Relaxed structures: YNi3Si3

One point defect at a time was put into YNi3Si3: Si vacancy (4-fold site); Ni vacancy (5-fold site). The perfect cell has 28 atoms. Its lattice was held, and the atoms relaxed.

A neutral Si vacancy (4-fold site) in YNi3Si3 (I4/mmm), 28-atom cell, relaxed in r2SCAN:
{"group": "C222", "cell": {"a": 5.585, "b": 24.35, "c": 5.585}, "sites": [["Ni", "4g", 0, 0.1972, 0], ["Ni", "4g", 0, 0.3045, 0], ["Ni", "4h", 0, 0.1974, 0.5], ["Ni", "4h", 0, 0.3037, 0.5], ["Ni", "8l", 0.238, 0.0458, 0.2616], ["Si", "2a", 0, 0, 0], ["Si", "2b", 0, 0.5, 0], ["Si", "2c", 0, 0.5, 0.5], ["Si", "4k", 0.25, 0.25, 0.2494], ["Si", "4k", 0.25, 0.25, 0.7504], ["Si", "8l", 0.2454, 0.1398, 0.2545], ["Y", "8l", 0.2456, 0.4044, 0.7542]]}

A neutral Si vacancy (4-fold site) in YNi3Si3 (I4/mmm), 28-atom cell, relaxed in PBEsol:
{"group": "C222", "cell": {"a": 5.569, "b": 24.224, "c": 5.569}, "sites": [["Ni", "4g", 0, 0.1966, 0], ["Ni", "4g", 0, 0.3051, 0], ["Ni", "4h", 0, 0.1969, 0.5], ["Ni", "4h", 0, 0.3042, 0.5], ["Ni", "8l", 0.2345, 0.0449, 0.2652], ["Si", "2a", 0, 0, 0], ["Si", "2b", 0, 0.5, 0], ["Si", "2c", 0, 0.5, 0.5], ["Si", "4k", 0.25, 0.25, 0.2494], ["Si", "4k", 0.25, 0.25, 0.7505], ["Si", "8l", 0.2452, 0.1388, 0.2547], ["Y", "8l", 0.2451, 0.4045, 0.7548]]}

A neutral Ni vacancy (5-fold site) in YNi3Si3 (I4/mmm), 28-atom cell, relaxed in r2SCAN:
27
Lattice="-3.9493 3.9493 0 -3.9493 -3.9493 0 1.9746 1.9746 12.1751" pbc="T T T"
Si -3.949 0 0.001
Si -1.975 1.975 0.004
Ni -3.945 -1.978 1.297
Ni -5.927 0.004 1.297
Ni -1.972 -0.004 1.297
Ni -3.953 1.978 1.297
Si -1.975 -1.975 2.643
Si -1.975 1.975 2.644
Y -3.949 0 3.724
Y 0 0 3.682
Ni -1.975 -1.975 4.94
Ni -1.975 1.975 4.947
Si -1.967 -0.002 6.091
Si -3.952 1.982 6.091
Si 0.002 1.967 6.091
Si -1.982 3.952 6.091
Ni -3.949 0 7.259
Y -1.975 -1.975 8.434
Y -1.975 1.975 8.432
Si -3.949 0 9.547
Si 0 0 9.547
Ni -1.99 0.003 10.879
Ni -3.946 1.959 10.879
Ni -0.003 1.99 10.879
Ni -1.959 3.946 10.879
Si 0 0 12.149
Si -1.975 -1.975 12.17

A neutral Ni vacancy (5-fold site) in YNi3Si3 (I4/mmm), 28-atom cell, relaxed in PBEsol:
27
Lattice="-3.9379 3.9379 0 -3.9379 -3.9379 0 1.969 1.969 12.1119" pbc="T T T"
Ni -3.934 -1.969 1.296
Ni -5.907 0.004 1.296
Ni -1.969 -0.004 1.296
Ni -3.942 1.969 1.296
Si -1.969 -1.969 2.653
Si -1.969 1.969 2.653
Y -3.938 0 3.739
Y 0 0 3.67
Ni -1.969 -1.969 4.931
Ni -1.969 1.969 4.933
Si -1.907 -0.001 6.091
Si 0.001 1.907 6.091
Si -3.939 2.031 6.091
Si -2.031 3.939 6.091
Ni -3.938 0 7.186
Y -1.969 -1.969 8.389
Y -1.969 1.969 8.386
Si 0 0 9.424
Si -3.938 0 9.463
Ni -1.98 0.001 10.8
Ni -3.937 1.958 10.8
Ni -0.001 1.98 10.8
Ni -1.958 3.937 10.8
Si -1.969 -1.969 12.1
Si -3.938 0 12.108
Si 0 0 12.076
Si -1.969 1.969 12.103
